Relaxed structures from a DFT study of these cases:
- the reaction Al(py)* + pyridine(g) → Al(py)2* (py = pyridine) at a top Al atom (originally bonded to 4 F and 2 O) on amorphous AlOF
- the reaction Al(py)2* + 3 F* → Al vacancy + AlF3(py)2(g) (py = pyridine) at a top Al atom (originally bonded to 4 F and 2 O) on amorphous AlOF
- the reaction Al* + 3 F* → Al vacancy + AlF3(g) at a top Al atom (originally bonded to 4 F and 2 O) on amorphous AlOF
- the reaction Al* + 3 F* + 2 pyridine(g) → Al vacancy + AlF3(py)2(g) (py = pyridine) at a top Al atom (originally bonded to 4 F and 2 O) on amorphous AlOF
- the vacancy left by removing a top Al atom (originally bonded to 4 F and 2 O) and 3 F on amorphous AlOF
- a top Al atom (originally bonded to 4 F and 2 O) carrying 1 py (py = pyridine) on amorphous AlOF
- a top Al atom (originally bonded to 4 F and 2 O) carrying 2 py (py = pyridine) on amorphous AlOF

They can include metastable forms and reference structures, such as a clean host or a free molecule. Learned potentials proposed many of the starting structures, and made any amorphous part.

A slab (Al36C10F36H10N2O36), relaxed in r2SCAN+rVV10 with the first 50 atoms held:
130
Lattice="11.8 0 0 0 11.8 0 0 0 30" pbc="T T F"
F 10.697 7.894 6
F 9.956 0.698 6.312
F 0.081 10.541 6.388
F 7.578 2.884 6.626
F 10.168 3.12 6.922
Al 11.182 9.065 7.038
F 0.736 4.896 7.112
F 4.406 11.67 7.09
F 0.494 1.266 7.216
F 5.581 4.692 7.21
Al 8.903 1.732 7.39
Al 10.992 11.716 7.613
F 3.149 5.864 7.743
O 7.801 0.434 7.751
O 10.007 10.14 7.834
Al 11.315 3.894 7.93
F 7.989 8.231 7.868
F 2.638 10.022 7.952
Al 6.657 3.512 8.078
O 0.449 8.503 8.326
O 5.63 2.116 8.474
Al 1.987 4.706 8.517
Al 3.735 11.307 8.586
O 10.121 1.186 8.706
Al 4.669 5.369 8.722
Al 6.506 0.613 8.793
F 8.25 3.054 8.789
O 0.904 3.211 8.783
F 10.396 4.955 8.819
Al 1.187 1.349 8.881
O 0.516 11.398 8.9
O 2.969 1.115 9.017
O 3.532 3.892 8.958
O 5.281 7.063 9.12
Al 8.951 9.459 9.069
Al 6.886 7.761 9.151
Al 1.305 9.852 9.228
F 1.041 6.029 9.378
O 5.343 11.234 9.398
Al 4.187 2.355 9.492
O 6.14 4.533 9.494
Al 11.675 7.544 9.806
O 9.956 8.141 9.762
O 7.263 9.385 9.835
O 7.86 6.577 10.014
F 2.766 10.49 10.148
Al 9.255 0.782 10.188
F 3.42 5.972 10.242
F 9.342 10.8 10.253
O 7.462 0.971 10.381
F 0.714 1.502 10.627
O 0.768 8.881 10.707
Al 6.024 10.328 10.841
Al 7.086 5.196 10.95
Al 4.498 7.226 10.893
Al 9.274 7.02 11.022
O 4.896 1.962 11.074
O 5.055 8.892 11.145
O 11.009 6.424 11.171
Al 6.651 2.144 11.469
F 2.262 3.369 11.495
O 10.017 1.159 11.656
O 7.351 3.638 11.658
O 5.632 6.065 11.696
F 11.576 3.587 12.047
O 4.759 11.142 12.062
F 2.56 1.046 12.218
Al 0.956 2.203 12.199
O 3.278 7.794 12.243
O 8.946 8.359 12.156
F 7.359 10.524 12.181
O 8.34 5.98 12.339
Al 11.612 5.354 12.404
Al 0.62 9.363 12.374
Al 3.852 9.568 12.379
Al 4.433 1.028 12.573
O 1.514 5.461 12.804
O 10.889 10.198 12.792
Al 10.579 0.185 12.918
O 2.12 10.222 12.88
Al 2.775 4.163 13.027
Al 9.013 9.83 13.083
O 6.21 1.449 13.23
O 0.393 0.84 13.258
F 4.005 2.875 13.288
Al 7.986 7.375 13.305
F 0.76 7.889 13.275
Al 5.459 5.844 13.397
Al 2.423 6.854 13.458
O 3.784 5.475 13.657
F 1.594 3.029 13.766
F 10.771 5.527 13.837
O 9.051 11.513 13.806
Al 1.898 11.736 13.792
F 6.275 4.374 13.999
F 4.768 9.249 13.953
F 3.61 0.433 14.143
Al 7.476 0.432 14.099
F 8.286 2.259 14.06
O 6.367 7.169 14.095
O 8.107 8.868 14.35
H 8.849 4.742 14.53
F 6.539 10.833 14.659
Al 6.749 2.83 14.789
Al 6.345 8.949 14.792
F 2.473 7.28 15.078
F 1.483 11.429 15.382
C 8.72 4.736 15.608
F 7.015 1.219 15.668
N 5.073 2.976 15.92
H 5.177 5.048 15.994
H 10.225 6.196 15.976
H 4.814 0.931 16.063
N 7.796 3.896 16.106
C 4.563 4.188 16.221
C 4.365 1.888 16.277
C 9.487 5.548 16.427
F 6.011 8.8 16.407
C 3.322 4.357 16.8
C 3.113 1.974 16.858
H 2.955 5.362 16.963
H 2.567 1.062 17.061
C 2.571 3.227 17.101
C 7.633 3.815 17.436
H 1.576 3.323 17.517
H 6.897 3.102 17.786
C 9.293 5.488 17.799
C 8.357 4.598 18.312
H 9.87 6.121 18.462
H 8.186 4.509 19.376

A slab (Al36C10F36H10N2O36), relaxed in r2SCAN+rVV10 with the first 50 atoms held:
130
Lattice="11.8 0 0 0 11.8 0 0 0 30" pbc="T T F"
F 10.697 7.894 6
F 9.956 0.698 6.312
F 0.081 10.541 6.388
F 7.578 2.884 6.626
F 10.168 3.12 6.922
Al 11.182 9.065 7.038
F 0.736 4.896 7.112
F 4.406 11.67 7.09
F 0.494 1.266 7.216
F 5.581 4.692 7.21
Al 8.903 1.732 7.39
Al 10.992 11.716 7.613
F 3.149 5.864 7.743
O 7.801 0.434 7.751
O 10.007 10.14 7.834
Al 11.315 3.894 7.93
F 7.989 8.231 7.868
F 2.638 10.022 7.952
Al 6.657 3.512 8.078
O 0.449 8.503 8.326
O 5.63 2.116 8.474
Al 1.987 4.706 8.517
Al 3.735 11.307 8.586
O 10.121 1.186 8.706
Al 4.669 5.369 8.722
Al 6.506 0.613 8.793
F 8.25 3.054 8.789
O 0.904 3.211 8.783
F 10.396 4.955 8.819
Al 1.187 1.349 8.881
O 0.516 11.398 8.9
O 2.969 1.115 9.017
O 3.532 3.892 8.958
O 5.281 7.063 9.12
Al 8.951 9.459 9.069
Al 6.886 7.761 9.151
Al 1.305 9.852 9.228
F 1.041 6.029 9.378
O 5.343 11.234 9.398
Al 4.187 2.355 9.492
O 6.14 4.533 9.494
Al 11.675 7.544 9.806
O 9.956 8.141 9.762
O 7.263 9.385 9.835
O 7.86 6.577 10.014
F 2.766 10.49 10.148
Al 9.255 0.782 10.188
F 3.42 5.972 10.242
F 9.342 10.8 10.253
O 7.462 0.971 10.381
F 0.705 1.507 10.626
O 0.792 8.864 10.711
Al 5.981 10.319 10.829
Al 7.09 5.188 10.933
Al 4.514 7.194 10.918
Al 9.289 7.004 11.015
O 4.886 1.925 11.065
O 11.035 6.425 11.18
O 5.074 8.859 11.17
Al 6.642 2.123 11.463
F 2.254 3.33 11.518
O 10.051 1.088 11.657
O 7.273 3.639 11.652
O 5.649 6.036 11.717
F 11.568 3.582 12.108
O 4.712 11.102 12.087
F 2.548 0.997 12.214
Al 0.927 2.167 12.218
O 8.986 8.323 12.224
F 7.18 10.709 12.218
O 8.399 5.914 12.286
O 3.289 7.743 12.257
Al 11.624 5.363 12.442
Al 0.762 9.267 12.402
Al 3.901 9.499 12.447
Al 4.409 1.002 12.56
Al 10.598 0.081 12.898
O 1.531 5.4 12.863
O 11.064 10.078 12.936
O 2.198 10.164 12.935
Al 2.786 4.091 13.056
O 6.283 1.344 13.161
O 0.396 0.772 13.253
F 4.027 2.802 13.281
Al 8.08 7.232 13.348
F 0.819 7.799 13.301
Al 5.526 5.688 13.41
Al 9.365 9.561 13.378
Al 2.491 6.773 13.493
O 3.828 5.39 13.671
O 9.084 11.296 13.726
Al 7.372 11.781 13.745
F 8.467 2.55 13.823
F 1.608 2.952 13.789
F 10.755 5.642 13.849
Al 1.913 11.698 13.809
F 4.842 9.064 13.971
F 6.284 4.231 14.078
O 6.462 7.013 14.112
F 3.615 0.428 14.155
O 8.265 8.645 14.506
H 8.944 4.613 14.633
Al 6.986 2.608 14.664
F 6.555 10.551 14.7
Al 6.42 8.712 14.864
F 2.564 7.251 15.093
F 7.431 0.946 15.303
F 1.495 11.386 15.395
C 8.772 4.584 15.703
N 5.31 2.451 15.868
H 4.983 4.498 15.881
H 5.463 0.398 16.067
N 7.885 3.669 16.137
C 4.596 3.545 16.203
H 10.158 6.131 16.166
C 4.872 1.263 16.323
F 6.059 8.579 16.472
C 9.451 5.421 16.572
C 3.42 3.486 16.922
C 3.707 1.123 17.059
H 2.886 4.405 17.127
H 3.384 0.133 17.348
C 2.952 2.247 17.343
C 7.682 3.542 17.455
H 6.98 2.776 17.761
H 2.016 2.158 17.88
C 9.216 5.305 17.934
C 8.326 4.338 18.383
H 9.723 5.955 18.636
H 8.126 4.201 19.437

A slab (Al36C10F36H10N2O36), relaxed in r2SCAN+rVV10 with the first 50 atoms held:
130
Lattice="11.8 0 0 0 11.8 0 0 0 30" pbc="T T F"
F 10.697 7.894 6
F 9.956 0.698 6.312
F 0.081 10.541 6.388
F 7.578 2.884 6.626
F 10.168 3.12 6.922
Al 11.182 9.065 7.038
F 0.736 4.896 7.112
F 4.406 11.67 7.09
F 0.494 1.266 7.216
F 5.581 4.692 7.21
Al 8.903 1.732 7.39
Al 10.992 11.716 7.613
F 3.149 5.864 7.743
O 7.801 0.434 7.751
O 10.007 10.14 7.834
Al 11.315 3.894 7.93
F 7.989 8.231 7.868
F 2.638 10.022 7.952
Al 6.657 3.512 8.078
O 0.449 8.503 8.326
O 5.63 2.116 8.474
Al 1.987 4.706 8.517
Al 3.735 11.307 8.586
O 10.121 1.186 8.706
Al 4.669 5.369 8.722
Al 6.506 0.613 8.793
F 8.25 3.054 8.789
O 0.904 3.211 8.783
F 10.396 4.955 8.819
Al 1.187 1.349 8.881
O 0.516 11.398 8.9
O 2.969 1.115 9.017
O 3.532 3.892 8.958
O 5.281 7.063 9.12
Al 8.951 9.459 9.069
Al 6.886 7.761 9.151
Al 1.305 9.852 9.228
F 1.041 6.029 9.378
O 5.343 11.234 9.398
Al 4.187 2.355 9.492
O 6.14 4.533 9.494
Al 11.675 7.544 9.806
O 9.956 8.141 9.762
O 7.263 9.385 9.835
O 7.86 6.577 10.014
F 2.766 10.49 10.148
Al 9.255 0.782 10.188
F 3.42 5.972 10.242
F 9.342 10.8 10.253
O 7.462 0.971 10.381
F 0.707 1.507 10.626
O 0.791 8.864 10.711
Al 5.982 10.32 10.83
Al 7.091 5.188 10.932
Al 4.514 7.193 10.917
Al 9.289 7.006 11.016
O 4.885 1.929 11.065
O 11.035 6.426 11.179
O 5.074 8.859 11.17
Al 6.642 2.123 11.462
F 2.259 3.329 11.52
O 7.281 3.637 11.648
O 10.053 1.087 11.656
O 5.65 6.034 11.716
F 11.572 3.582 12.105
O 4.71 11.102 12.084
F 2.548 0.999 12.214
Al 0.931 2.166 12.218
O 8.983 8.328 12.222
F 7.18 10.713 12.22
O 8.397 5.918 12.29
O 3.29 7.742 12.257
Al 11.63 5.362 12.437
Al 0.756 9.267 12.402
Al 3.898 9.501 12.444
Al 4.408 1.003 12.56
Al 10.595 0.084 12.901
O 1.536 5.399 12.861
O 11.059 10.079 12.938
O 2.194 10.163 12.932
Al 2.789 4.089 13.059
O 6.276 1.347 13.161
O 0.395 0.772 13.254
F 4.027 2.798 13.29
Al 8.074 7.239 13.345
F 0.82 7.798 13.301
Al 5.528 5.689 13.409
Al 9.358 9.567 13.378
Al 2.493 6.772 13.493
O 3.832 5.387 13.673
O 9.08 11.302 13.733
F 8.471 2.507 13.806
F 1.608 2.952 13.791
F 10.762 5.642 13.844
Al 1.909 11.694 13.809
Al 7.369 11.788 13.751
F 4.834 9.069 13.971
F 6.316 4.243 14.066
O 6.456 7.019 14.11
F 3.611 0.42 14.153
O 8.258 8.652 14.504
H 8.954 4.633 14.621
Al 6.995 2.613 14.656
F 6.547 10.555 14.699
Al 6.412 8.718 14.863
F 2.563 7.246 15.094
F 7.4 0.948 15.314
F 1.491 11.379 15.395
C 8.835 4.545 15.695
N 5.33 2.534 15.876
H 5.34 0.472 16.016
H 5.165 4.599 15.963
N 7.947 3.63 16.122
C 4.7 3.668 16.247
H 10.292 6.02 16.174
C 4.807 1.368 16.294
F 6.042 8.575 16.468
C 9.586 5.306 16.574
C 3.63 1.291 17.018
C 3.52 3.674 16.959
H 3.055 4.623 17.193
H 3.231 0.318 17.272
C 2.959 2.459 17.335
C 7.808 3.425 17.439
H 7.101 2.66 17.734
H 2.015 2.425 17.865
C 9.424 5.108 17.937
C 8.528 4.142 18.376
H 9.994 5.693 18.649
H 8.383 3.942 19.429

A slab (Al36C10F36H10N2O36), relaxed in r2SCAN+rVV10 with the first 50 atoms held:
130
Lattice="11.8 0 0 0 11.8 0 0 0 30" pbc="T T F"
F 10.697 7.894 6
F 9.956 0.698 6.312
F 0.081 10.541 6.388
F 7.578 2.884 6.626
F 10.168 3.12 6.922
Al 11.182 9.065 7.038
F 0.736 4.896 7.112
F 4.406 11.67 7.09
F 0.494 1.266 7.216
F 5.581 4.692 7.21
Al 8.903 1.732 7.39
Al 10.992 11.716 7.613
F 3.149 5.864 7.743
O 7.801 0.434 7.751
O 10.007 10.14 7.834
Al 11.315 3.894 7.93
F 7.989 8.231 7.868
F 2.638 10.022 7.952
Al 6.657 3.512 8.078
O 0.449 8.503 8.326
O 5.63 2.116 8.474
Al 1.987 4.706 8.517
Al 3.735 11.307 8.586
O 10.121 1.186 8.706
Al 4.669 5.369 8.722
Al 6.506 0.613 8.793
F 8.25 3.054 8.789
O 0.904 3.211 8.783
F 10.396 4.955 8.819
Al 1.187 1.349 8.881
O 0.516 11.398 8.9
O 2.969 1.115 9.017
O 3.532 3.892 8.958
O 5.281 7.063 9.12
Al 8.951 9.459 9.069
Al 6.886 7.761 9.151
Al 1.305 9.852 9.228
F 1.041 6.029 9.378
O 5.343 11.234 9.398
Al 4.187 2.355 9.492
O 6.14 4.533 9.494
Al 11.675 7.544 9.806
O 9.956 8.141 9.762
O 7.263 9.385 9.835
O 7.86 6.577 10.014
F 2.766 10.49 10.148
Al 9.255 0.782 10.188
F 3.42 5.972 10.242
F 9.342 10.8 10.253
O 7.462 0.971 10.381
F 0.721 1.506 10.626
O 0.815 8.846 10.706
Al 5.99 10.331 10.839
Al 7.093 5.18 10.94
Al 4.518 7.197 10.915
Al 9.287 7.003 11.013
O 4.858 1.923 11.066
O 11.036 6.425 11.185
O 5.095 8.855 11.186
Al 6.604 2.108 11.459
F 2.246 3.329 11.535
O 10.111 1.042 11.631
O 7.248 3.622 11.684
O 5.648 6.033 11.708
F 11.563 3.566 12.116
O 4.705 11.096 12.086
F 2.542 0.994 12.22
Al 0.932 2.147 12.225
O 8.982 8.307 12.236
F 7.224 10.834 12.164
O 8.398 5.892 12.272
O 3.304 7.739 12.275
Al 11.613 5.351 12.449
Al 0.801 9.234 12.397
Al 3.924 9.496 12.466
Al 4.384 0.991 12.576
Al 10.637 0.016 12.864
O 1.519 5.393 12.887
O 11.101 10.025 12.92
O 2.214 10.146 12.954
Al 2.771 4.085 13.076
O 6.154 1.354 13.184
O 0.403 0.749 13.27
F 3.995 2.802 13.313
F 0.838 7.777 13.314
Al 5.516 5.712 13.399
Al 8.116 7.189 13.369
Al 9.409 9.515 13.412
F 8.358 1.938 13.494
Al 2.493 6.765 13.506
Al 7.494 0.106 13.7
O 3.827 5.386 13.676
F 1.582 2.946 13.807
F 10.709 5.607 13.838
O 9.158 11.245 13.753
Al 1.903 11.665 13.843
F 6.317 4.244 14.029
F 4.874 9.087 13.989
O 6.475 7.021 14.106
F 3.582 0.414 14.181
Al 6.979 2.583 14.517
O 8.333 8.584 14.545
F 6.674 10.568 14.597
Al 6.48 8.756 14.841
F 2.57 7.232 15.11
F 7.39 0.977 15.336
H 9.62 1.932 15.444
F 1.46 11.355 15.423
N 8.377 3.572 15.596
C 9.561 2.958 15.778
N 5.432 2.624 15.894
H 7.306 5.328 15.871
H 5.379 0.558 15.987
H 5.284 4.694 15.997
C 8.261 4.845 16.019
C 4.888 1.463 16.307
C 10.652 3.594 16.338
C 4.838 3.763 16.307
H 11.586 3.054 16.421
F 6.123 8.609 16.45
C 9.303 5.543 16.597
C 10.531 4.914 16.743
H 9.147 6.572 16.896
C 3.741 1.402 17.079
C 3.701 3.786 17.087
H 11.379 5.45 17.15
H 3.327 0.434 17.327
H 3.278 4.742 17.365
C 3.128 2.579 17.47
H 2.223 2.559 18.065

A slab (Al36C10F36H10N2O36), relaxed in r2SCAN+rVV10 with the first 50 atoms held:
130
Lattice="11.8 0 0 0 11.8 0 0 0 30" pbc="T T F"
F 10.697 7.894 6
F 9.956 0.698 6.312
F 0.081 10.541 6.388
F 7.578 2.884 6.626
F 10.168 3.12 6.922
Al 11.182 9.065 7.038
F 0.736 4.896 7.112
F 4.406 11.67 7.09
F 0.494 1.266 7.216
F 5.581 4.692 7.21
Al 8.903 1.732 7.39
Al 10.992 11.716 7.613
F 3.149 5.864 7.743
O 7.801 0.434 7.751
O 10.007 10.14 7.834
Al 11.315 3.894 7.93
F 7.989 8.231 7.868
F 2.638 10.022 7.952
Al 6.657 3.512 8.078
O 0.449 8.503 8.326
O 5.63 2.116 8.474
Al 1.987 4.706 8.517
Al 3.735 11.307 8.586
O 10.121 1.186 8.706
Al 4.669 5.369 8.722
Al 6.506 0.613 8.793
F 8.25 3.054 8.789
O 0.904 3.211 8.783
F 10.396 4.955 8.819
Al 1.187 1.349 8.881
O 0.516 11.398 8.9
O 2.969 1.115 9.017
O 3.532 3.892 8.958
O 5.281 7.063 9.12
Al 8.951 9.459 9.069
Al 6.886 7.761 9.151
Al 1.305 9.852 9.228
F 1.041 6.029 9.378
O 5.343 11.234 9.398
Al 4.187 2.355 9.492
O 6.14 4.533 9.494
Al 11.675 7.544 9.806
O 9.956 8.141 9.762
O 7.263 9.385 9.835
O 7.86 6.577 10.014
F 2.766 10.49 10.148
Al 9.255 0.782 10.188
F 3.42 5.972 10.242
F 9.342 10.8 10.253
O 7.462 0.971 10.381
F 0.791 1.516 10.678
O 0.766 8.87 10.68
Al 6.998 5.174 10.892
Al 4.471 7.213 10.911
Al 5.951 10.262 10.864
Al 9.338 6.973 10.97
O 4.82 8.933 10.97
O 4.868 1.96 11.052
O 11.106 6.514 11.177
Al 6.635 2.126 11.492
F 11.535 3.846 11.469
O 10.184 1.163 11.626
O 7.207 3.668 11.709
O 5.736 6.206 11.734
F 8.855 5.44 11.872
O 4.591 11.165 11.968
Al 0.011 2.158 12.217
O 3.215 7.74 12.202
Al 3.586 9.598 12.166
Al 11.699 5.36 12.399
Al 0.472 9.175 12.362
O 7 9.875 12.397
Al 4.541 1.036 12.57
F 1.745 2.743 12.604
O 8.917 7.767 12.566
O 10.651 9.919 12.664
O 1.918 10.142 12.804
Al 10.44 11.7 12.841
O 1.602 5.306 12.925
O 6.322 1.192 13.015
Al 8.751 9.509 12.965
O 0.252 0.522 13.186
F 4.119 2.764 13.271
F 0.628 7.774 13.328
Al 5.67 5.919 13.481
Al 2.629 6.688 13.492
O 8.845 11.343 13.536
F 11.088 2.842 13.619
Al 2.773 3.964 13.564
Al 8.798 6.208 13.596
F 3.15 0.616 13.681
O 3.978 5.401 13.711
O 10.555 5.674 13.721
F 4.421 9.575 13.835
Al 1.657 11.539 13.842
Al 6.167 9.363 13.875
O 7.254 5.573 14.008
Al 7.397 0.386 14.126
F 5.749 7.661 14.089
F 7.863 9.048 14.538
F 6.314 10.919 14.791
F 2.733 7.545 14.928
F 2.329 3.467 15.098
F 9.226 6.793 15.298
Al 10.946 6.12 15.412
F 7.801 1.246 15.481
F 0.78 5.725 15.479
F 1.465 11.207 15.452
H 0.377 3.671 16.059
H 9.469 8.678 16.153
C 11.198 3.524 16.5
N 10.353 4.574 16.463
N 11.326 7.818 16.45
C 10.443 8.83 16.59
H 1.444 7.158 16.813
H 8.453 5.289 16.854
H 11.527 1.492 17.031
C 9.108 4.435 16.961
C 0.754 7.968 16.989
C 10.822 2.313 17.054
C 10.754 9.999 17.253
H 10.009 10.783 17.309
C 8.678 3.259 17.536
C 9.549 2.179 17.583
C 1.121 9.107 17.679
C 0.216 10.145 17.811
H 7.663 3.181 17.899
H 9.217 1.239 18.005
H 2.126 9.181 18.07
H 0.496 11.059 18.32

A slab (Al36C10F36H10N2O36), relaxed in r2SCAN+rVV10 with the first 50 atoms held:
130
Lattice="11.8 0 0 0 11.8 0 0 0 30" pbc="T T F"
F 10.697 7.894 6
F 9.956 0.698 6.312
F 0.081 10.541 6.388
F 7.578 2.884 6.626
F 10.168 3.12 6.922
Al 11.182 9.065 7.038
F 0.736 4.896 7.112
F 4.406 11.67 7.09
F 0.494 1.266 7.216
F 5.581 4.692 7.21
Al 8.903 1.732 7.39
Al 10.992 11.716 7.613
F 3.149 5.864 7.743
O 7.801 0.434 7.751
O 10.007 10.14 7.834
Al 11.315 3.894 7.93
F 7.989 8.231 7.868
F 2.638 10.022 7.952
Al 6.657 3.512 8.078
O 0.449 8.503 8.326
O 5.63 2.116 8.474
Al 1.987 4.706 8.517
Al 3.735 11.307 8.586
O 10.121 1.186 8.706
Al 4.669 5.369 8.722
Al 6.506 0.613 8.793
F 8.25 3.054 8.789
O 0.904 3.211 8.783
F 10.396 4.955 8.819
Al 1.187 1.349 8.881
O 0.516 11.398 8.9
O 2.969 1.115 9.017
O 3.532 3.892 8.958
O 5.281 7.063 9.12
Al 8.951 9.459 9.069
Al 6.886 7.761 9.151
Al 1.305 9.852 9.228
F 1.041 6.029 9.378
O 5.343 11.234 9.398
Al 4.187 2.355 9.492
O 6.14 4.533 9.494
Al 11.675 7.544 9.806
O 9.956 8.141 9.762
O 7.263 9.385 9.835
O 7.86 6.577 10.014
F 2.766 10.49 10.148
Al 9.255 0.782 10.188
F 3.42 5.972 10.242
F 9.342 10.8 10.253
O 7.462 0.971 10.381
F 0.858 1.513 10.625
O 0.692 8.918 10.697
Al 6.987 5.183 10.899
Al 4.455 7.229 10.9
O 4.749 8.953 10.904
Al 5.924 10.246 10.857
O 4.867 1.974 11.048
Al 9.322 6.994 10.98
O 11.083 6.464 11.157
Al 6.636 2.129 11.503
O 10.209 1.215 11.633
O 7.217 3.675 11.705
O 5.721 6.225 11.74
F 8.819 5.498 11.93
O 4.556 11.184 11.949
F 11.281 3.745 12.041
Al 0.05 2.038 12.067
Al 3.529 9.629 12.123
O 3.185 7.756 12.178
Al 0.358 9.308 12.378
O 6.903 9.782 12.361
F 1.666 2.819 12.546
Al 11.656 5.487 12.512
Al 4.522 1.049 12.559
O 8.944 7.838 12.56
O 10.606 10.115 12.818
O 1.873 10.195 12.782
Al 8.694 9.593 12.948
O 6.266 1.248 13.042
O 1.564 5.365 12.954
Al 10.298 0.161 13.171
O 0.314 0.66 13.152
F 4.043 2.819 13.222
F 0.479 7.837 13.26
O 8.606 11.356 13.432
Al 5.646 5.955 13.492
Al 2.631 6.729 13.485
Al 2.737 4.009 13.556
Al 8.758 6.314 13.63
F 3.162 0.65 13.697
O 3.949 5.434 13.722
O 10.499 5.734 13.814
F 4.345 9.565 13.788
Al 1.651 11.593 13.829
Al 6.098 9.365 13.866
O 7.229 5.638 14.035
F 5.662 7.666 14.135
Al 7.292 0.425 14.195
F 10.069 1.324 14.418
F 7.789 9.067 14.525
F 6.185 10.916 14.759
F 2.62 7.591 14.912
F 2.214 3.489 15.054
F 9.165 6.932 15.324
F 1.429 11.242 15.429
Al 10.865 6.243 15.503
F 7.496 1.187 15.649
F 0.685 5.789 15.573
H 9.444 8.853 16.106
H 0.26 3.816 16.305
N 11.272 7.955 16.474
N 10.214 4.723 16.562
C 10.412 8.993 16.562
C 11.049 3.667 16.666
H 8.29 5.44 16.809
H 1.367 7.261 16.891
C 8.932 4.583 16.956
C 0.694 8.091 17.032
H 11.318 1.622 17.171
C 10.622 2.45 17.161
C 10.737 10.174 17.196
H 10.017 10.982 17.202
C 8.45 3.398 17.468
C 9.306 2.31 17.568
H 7.406 3.317 17.736
C 1.072 9.239 17.701
C 0.189 10.302 17.782
H 8.929 1.361 17.925
H 2.069 9.302 18.113
H 0.481 11.223 18.27

A slab (Al36C10F36H10N2O36), relaxed in r2SCAN+rVV10 with the first 50 atoms held:
130
Lattice="11.8 0 0 0 11.8 0 0 0 30" pbc="T T F"
F 10.697 7.894 6
F 9.956 0.698 6.312
F 0.081 10.541 6.388
F 7.578 2.884 6.626
F 10.168 3.12 6.922
Al 11.182 9.065 7.038
F 0.736 4.896 7.112
F 4.406 11.67 7.09
F 0.494 1.266 7.216
F 5.581 4.692 7.21
Al 8.903 1.732 7.39
Al 10.992 11.716 7.613
F 3.149 5.864 7.743
O 7.801 0.434 7.751
O 10.007 10.14 7.834
Al 11.315 3.894 7.93
F 7.989 8.231 7.868
F 2.638 10.022 7.952
Al 6.657 3.512 8.078
O 0.449 8.503 8.326
O 5.63 2.116 8.474
Al 1.987 4.706 8.517
Al 3.735 11.307 8.586
O 10.121 1.186 8.706
Al 4.669 5.369 8.722
Al 6.506 0.613 8.793
F 8.25 3.054 8.789
O 0.904 3.211 8.783
F 10.396 4.955 8.819
Al 1.187 1.349 8.881
O 0.516 11.398 8.9
O 2.969 1.115 9.017
O 3.532 3.892 8.958
O 5.281 7.063 9.12
Al 8.951 9.459 9.069
Al 6.886 7.761 9.151
Al 1.305 9.852 9.228
F 1.041 6.029 9.378
O 5.343 11.234 9.398
Al 4.187 2.355 9.492
O 6.14 4.533 9.494
Al 11.675 7.544 9.806
O 9.956 8.141 9.762
O 7.263 9.385 9.835
O 7.86 6.577 10.014
F 2.766 10.49 10.148
Al 9.255 0.782 10.188
F 3.42 5.972 10.242
F 9.342 10.8 10.253
O 7.462 0.971 10.381
F 0.908 1.518 10.739
O 0.718 8.876 10.715
Al 7.004 5.153 10.884
Al 4.476 7.21 10.883
O 4.8 8.926 10.909
Al 5.94 10.249 10.852
Al 9.323 6.966 10.955
O 4.877 1.905 11.053
O 11.059 6.433 11.148
F 2.766 3.509 11.272
Al 6.604 2.091 11.517
O 10.212 1.151 11.644
O 7.174 3.643 11.72
O 5.759 6.215 11.705
F 8.817 5.41 11.878
F 11.285 3.668 11.97
O 4.646 11.117 11.963
Al 3.569 9.602 12.103
Al 0.075 1.975 12.19
O 3.242 7.72 12.189
O 6.97 9.821 12.384
Al 4.464 0.977 12.541
Al 11.624 5.417 12.467
Al 0.427 9.219 12.469
O 10.484 9.883 12.452
O 8.877 7.714 12.567
O 1.959 10.152 12.674
Al 10.371 11.614 12.848
Al 2.815 3.958 12.895
O 1.526 5.294 12.892
Al 8.702 9.471 12.92
O 6.265 1.179 13.048
F 1.381 2.75 13.207
F 0.619 7.653 13.212
O 0.115 0.556 13.318
F 2.895 0.596 13.312
F 3.991 2.679 13.39
Al 5.626 5.882 13.425
Al 2.59 6.652 13.406
O 3.929 5.314 13.526
Al 8.716 6.194 13.585
O 8.782 11.326 13.55
O 10.467 5.603 13.801
F 4.384 9.53 13.82
Al 6.122 9.322 13.857
Al 1.511 11.341 13.946
O 7.189 5.511 14.014
Al 7.331 0.349 14.144
F 5.7 7.604 14.081
F 0.287 10.024 14.32
F 7.815 9.005 14.518
F 6.269 10.871 14.798
F 2.673 7.32 14.936
F 9.094 6.774 15.298
F 7.766 1.226 15.487
Al 10.765 6.038 15.521
F 1.963 11.609 15.537
F 0.528 5.412 15.699
H 8.019 4.931 16.026
H 9.342 8.596 16.264
N 11.23 7.76 16.425
H 1.382 7.132 16.64
C 10.356 8.78 16.581
C 8.65 4.351 16.69
N 9.962 4.664 16.718
C 0.71 7.958 16.805
C 10.732 10.004 17.094
H 9.991 10.791 17.168
H 7.085 3.06 17.333
C 1.151 9.164 17.312
C 8.134 3.302 17.426
C 10.787 3.933 17.494
H 0.032 4.208 17.452
H 2.199 9.284 17.545
C 0.256 10.211 17.451
H 0.596 11.178 17.798
C 8.982 2.555 18.228
C 10.33 2.883 18.265
H 8.601 1.718 18.8
H 11.033 2.325 18.869
